Relaxed surfaces of ZrNb3In10 (Amm2)

Miller indices refer to the conventional cell with roughly a = 3.0 Å, b = 14.4 Å, c = 14.3 Å. A slab's termination, or an adsorbate's site, needn't be the most stable one. Unless it was free, the lattice is the bulk crystal's, which may come from another functional.

A (113) slab with N added as an adsorbate (80 In, 1 N, 24 Nb and 8 Zr atoms), relaxed in r2SCAN with the first 59 atoms held:
113
Lattice="11.8001 0 0 3.0584 20.9545 0 0 0 25.0283" pbc="T T F"
In 11.002 17.003 6.246
In 10.756 1.773 6.504
In 12.151 12.197 6.706
In 2.769 4.297 6.975
In 1.382 7.096 7.036
In 4.265 14.819 7.004
In 2.797 17.587 6.961
In 10.019 14.138 7.105
In 3.611 1.187 7.227
In 8.5 3.6 7.197
In 5.158 11.685 7.23
Nb 11.643 4.524 7.301
Nb 13.069 15.049 7.299
In 12.546 20.131 7.474
Nb 5.634 3.363 7.624
In 11.058 9.621 7.598
Zr 2.392 9.926 7.61
Nb 7.132 13.858 7.646
In 8.127 16.573 7.601
Zr 3.864 20.415 7.608
In 6.639 6.059 7.699
In 5.242 8.756 7.789
In 6.737 19.217 7.821
Nb 8.3 8.584 8.222
Nb 9.846 19.026 8.16
In 7.147 0.957 8.505
In 10.484 6.835 8.491
In 8.712 11.479 8.471
In 0.87 2.314 8.73
In 2.416 12.801 8.693
In 12.169 17.403 8.825
In 4.065 4.873 9.605
Nb 1.039 5.175 9.574
In 5.594 15.35 9.605
Nb 2.568 15.652 9.574
In 2.803 7.669 9.663
In 4.332 18.146 9.663
In 9.968 4.072 9.807
In 11.497 14.549 9.807
Nb 6.962 3.803 9.91
Nb 8.491 14.281 9.91
In 4.639 1.958 9.998
In 6.168 12.435 9.998
Zr 2.263 0.06 10.13
Zr 3.792 10.538 10.13
In 12.534 10.301 10.257
In 14.063 20.779 10.257
In 7.973 6.61 10.38
In 6.724 9.444 10.42
In 9.502 17.087 10.38
In 8.253 19.921 10.42
Nb 9.708 9.159 10.472
Nb 11.237 19.636 10.472
In 8.686 1.584 11.226
In 10.215 12.061 11.226
In 2.055 2.961 11.321
In 12.054 7.501 11.264
In 3.584 13.439 11.321
In 13.584 17.978 11.264
Nb 4.142 16.283 12.048
In 5.646 5.478 12.148
Nb 2.657 5.846 12.07
In 7.144 15.936 12.119
In 4.293 8.351 12.208
In 5.823 18.783 12.2
Nb 8.564 4.471 12.401
In 11.565 4.758 12.354
Nb 10.056 14.936 12.39
In 13.058 15.226 12.385
In 6.207 2.623 12.622
Zr 5.292 11.165 12.631
In 7.733 13.061 12.61
In 0.719 0.368 12.734
Zr 3.773 0.671 12.745
In 2.252 10.921 12.796
In 9.535 7.291 12.887
Nb 11.235 9.841 12.924
In 11 17.779 12.885
Nb 12.777 20.32 12.929
In 8.22 10.089 12.994
In 9.802 20.618 12.996
In 10.03 2.228 13.709
In 1.605 8.021 13.753
In 11.433 12.691 13.776
In 3.606 3.637 14.027
In 5.077 13.979 13.985
In 3.24 18.533 13.955
Nb 5.448 16.775 14.349
Nb 4.001 6.464 14.371
Nb 9.934 5.082 14.748
In 7.152 6.229 14.668
Nb 11.33 15.543 14.717
In 8.542 16.658 14.695
N 3.754 0.269 14.913
In 5.706 8.879 14.92
In 1.183 5.246 15.092
In 2.686 15.796 15.081
Nb 12.532 10.412 15.24
Zr 6.761 11.708 15.154
Nb 14.068 20.917 15.219
Zr 5.354 1.339 15.262
In 1.809 1.59 15.294
In 7.641 3.408 15.339
In 6.324 19.198 15.331
In 8.979 13.81 15.385
In 3.616 11.452 15.489
In 12.372 18.302 15.477
In 8.197 0.252 15.622
In 10.937 7.826 15.58
In 9.645 10.649 15.558
In 13.084 13.336 16.037
In 2.888 8.52 16.258
In 10.93 2.785 16.437

A (113) slab with N added as an adsorbate (80 In, 1 N, 24 Nb and 8 Zr atoms), relaxed in r2SCAN with the first 59 atoms held:
113
Lattice="11.8001 0 0 3.0584 20.9545 0 0 0 25.0283" pbc="T T F"
In 11.002 17.003 6.246
In 10.756 1.773 6.504
In 12.151 12.197 6.706
In 2.769 4.297 6.975
In 1.382 7.096 7.036
In 4.265 14.819 7.004
In 2.797 17.587 6.961
In 10.019 14.138 7.105
In 3.611 1.187 7.227
In 8.5 3.6 7.197
In 5.158 11.685 7.23
Nb 11.643 4.524 7.301
Nb 13.069 15.049 7.299
In 12.546 20.131 7.474
Nb 5.634 3.363 7.624
In 11.058 9.621 7.598
Zr 2.392 9.926 7.61
Nb 7.132 13.858 7.646
In 8.127 16.573 7.601
Zr 3.864 20.415 7.608
In 6.639 6.059 7.699
In 5.242 8.756 7.789
In 6.737 19.217 7.821
Nb 8.3 8.584 8.222
Nb 9.846 19.026 8.16
In 7.147 0.957 8.505
In 10.484 6.835 8.491
In 8.712 11.479 8.471
In 0.87 2.314 8.73
In 2.416 12.801 8.693
In 12.169 17.403 8.825
In 4.065 4.873 9.605
Nb 1.039 5.175 9.574
In 5.594 15.35 9.605
Nb 2.568 15.652 9.574
In 2.803 7.669 9.663
In 4.332 18.146 9.663
In 9.968 4.072 9.807
In 11.497 14.549 9.807
Nb 6.962 3.803 9.91
Nb 8.491 14.281 9.91
In 4.639 1.958 9.998
In 6.168 12.435 9.998
Zr 2.263 0.06 10.13
Zr 3.792 10.538 10.13
In 12.534 10.301 10.257
In 14.063 20.779 10.257
In 7.973 6.61 10.38
In 6.724 9.444 10.42
In 9.502 17.087 10.38
In 8.253 19.921 10.42
Nb 9.708 9.159 10.472
Nb 11.237 19.636 10.472
In 8.686 1.584 11.226
In 10.215 12.061 11.226
In 2.055 2.961 11.321
In 12.054 7.501 11.264
In 3.584 13.439 11.321
In 13.584 17.978 11.264
In 5.65 5.476 12.148
Nb 2.639 5.82 12.073
In 7.175 15.949 12.145
Nb 4.198 16.323 12.073
In 4.298 8.339 12.213
In 5.83 18.865 12.257
Nb 8.55 4.46 12.407
In 11.557 4.745 12.378
Nb 10.066 14.92 12.398
In 13.087 15.208 12.366
Zr 5.287 11.168 12.638
In 7.731 13.057 12.601
Zr 3.747 0.761 12.683
In 6.248 2.602 12.664
In 0.689 0.446 12.777
In 2.245 10.923 12.794
In 9.518 7.274 12.905
Nb 11.226 9.829 12.926
In 11.026 17.755 12.891
Nb 12.759 20.288 12.909
In 8.214 10.082 12.993
In 9.743 20.553 13.03
In 9.961 2.194 13.728
In 1.609 8.028 13.737
In 11.415 12.667 13.792
In 3.241 18.534 13.921
In 5.126 14.019 14.015
In 3.651 3.699 14.101
Nb 5.486 16.835 14.343
Nb 3.973 6.439 14.399
N 3.535 1.57 14.621
In 7.113 6.125 14.718
Nb 11.423 15.478 14.718
In 8.709 16.648 14.686
Nb 9.902 5.049 14.755
In 5.693 8.845 14.94
In 7.423 19.25 14.918
In 2.739 15.789 15.044
In 1.144 5.326 15.158
Nb 12.532 10.385 15.241
Zr 6.764 11.686 15.15
Nb 14.055 20.845 15.234
Zr 5.346 1.157 15.321
In 8.959 13.815 15.38
In 7.627 3.295 15.528
In 3.635 11.41 15.477
In 12.431 18.226 15.492
In 8.205 0.109 15.602
In 10.931 7.819 15.558
In 9.638 10.633 15.567
In 2.033 0.217 15.704
In 13.148 13.307 15.998
In 11.295 2.708 16.21
In 2.847 8.487 16.281

A (113) slab (80 In, 24 Nb and 8 Zr atoms), relaxed in r2SCAN with the first 59 atoms held:
112
Lattice="11.8001 0 0 3.0584 20.9545 0 0 0 25.0283" pbc="T T F"
In 2.861 8.458 6.235
In 11.56 2.777 6.437
In 13.168 13.313 6.54
In 8.071 0.142 6.94
In 10.954 7.775 6.997
In 9.635 10.595 6.973
In 12.414 18.262 7.049
In 2.135 0.901 7.123
In 3.646 11.393 7.061
In 7.415 3.321 7.203
In 8.948 13.783 7.192
Nb 12.557 10.384 7.277
Nb 14.01 20.895 7.28
Zr 5.219 1.196 7.407
Zr 6.782 11.67 7.414
In 1.173 5.3 7.47
In 2.687 15.806 7.548
In 5.683 8.836 7.626
In 7.19 19.35 7.684
Nb 9.852 5.017 7.802
In 7.115 6.179 7.823
Nb 11.359 15.498 7.808
In 8.602 16.633 7.802
Nb 3.954 6.395 8.141
Nb 5.491 16.826 8.191
In 3.595 3.56 8.517
In 5.119 14.007 8.507
In 3.332 18.601 8.497
In 9.894 2.19 8.748
In 11.42 12.659 8.733
In 1.651 8.05 8.798
Nb 11.241 9.799 9.549
Nb 12.77 20.276 9.549
In 9.506 7.249 9.642
In 8.257 10.083 9.601
In 11.035 17.726 9.642
In 9.786 20.561 9.601
In 0.738 0.464 9.765
In 2.267 10.941 9.765
Zr 3.796 0.7 9.891
Zr 5.325 11.177 9.891
In 6.171 2.597 10.024
In 7.701 13.074 10.024
Nb 8.494 4.443 10.111
Nb 10.024 14.92 10.111
In 11.5 4.711 10.214
In 13.03 15.189 10.214
In 5.598 5.513 10.417
Nb 2.572 5.815 10.447
In 4.336 8.309 10.358
In 7.127 15.99 10.417
Nb 4.101 16.292 10.447
In 5.865 18.786 10.358
In 2.055 2.961 11.207
In 3.584 13.439 11.207
In 8.686 1.584 11.303
In 12.054 7.501 11.264
In 10.215 12.061 11.303
In 13.584 17.978 11.264
Nb 9.651 9.13 12.071
In 6.699 9.487 12.129
Nb 11.171 19.618 12.071
In 8.037 6.563 12.187
In 9.515 17.057 12.209
In 8.209 19.944 12.163
Zr 2.28 0.059 12.37
In 12.514 10.253 12.423
Zr 3.821 10.55 12.352
In 14.024 20.727 12.426
In 4.632 1.972 12.52
In 6.172 12.455 12.526
Nb 6.956 3.801 12.58
Nb 8.46 14.304 12.591
In 9.989 4.059 12.763
In 11.493 14.52 12.776
In 4.088 4.915 12.922
Nb 1.013 5.133 12.91
In 2.771 7.693 12.939
In 5.62 15.414 12.914
Nb 2.549 15.613 12.908
In 4.268 18.164 12.964
In 12.183 17.404 13.704
In 0.875 2.286 13.8
In 2.415 12.776 13.828
In 7.145 0.954 14.017
In 10.507 6.841 14.052
In 8.703 11.479 14.067
Nb 8.289 8.567 14.318
Nb 9.836 19.02 14.394
In 5.24 8.758 14.743
In 6.718 19.216 14.748
In 6.639 6.054 14.83
Nb 5.63 3.364 14.886
Nb 7.116 13.874 14.871
In 11.012 9.61 15.024
Zr 2.414 9.928 14.958
In 8.113 16.574 14.965
Zr 3.866 20.412 14.974
In 12.51 20.11 15.146
Nb 11.653 4.506 15.219
Nb 13.076 15.029 15.221
In 3.623 1.184 15.294
In 8.481 3.583 15.338
In 5.152 11.69 15.284
In 9.991 14.109 15.433
In 2.77 4.284 15.521
In 1.372 7.079 15.54
In 4.264 14.817 15.484
In 2.767 17.568 15.628
In 12.146 12.189 15.831
In 10.742 1.77 16.031
In 11.006 16.97 16.279
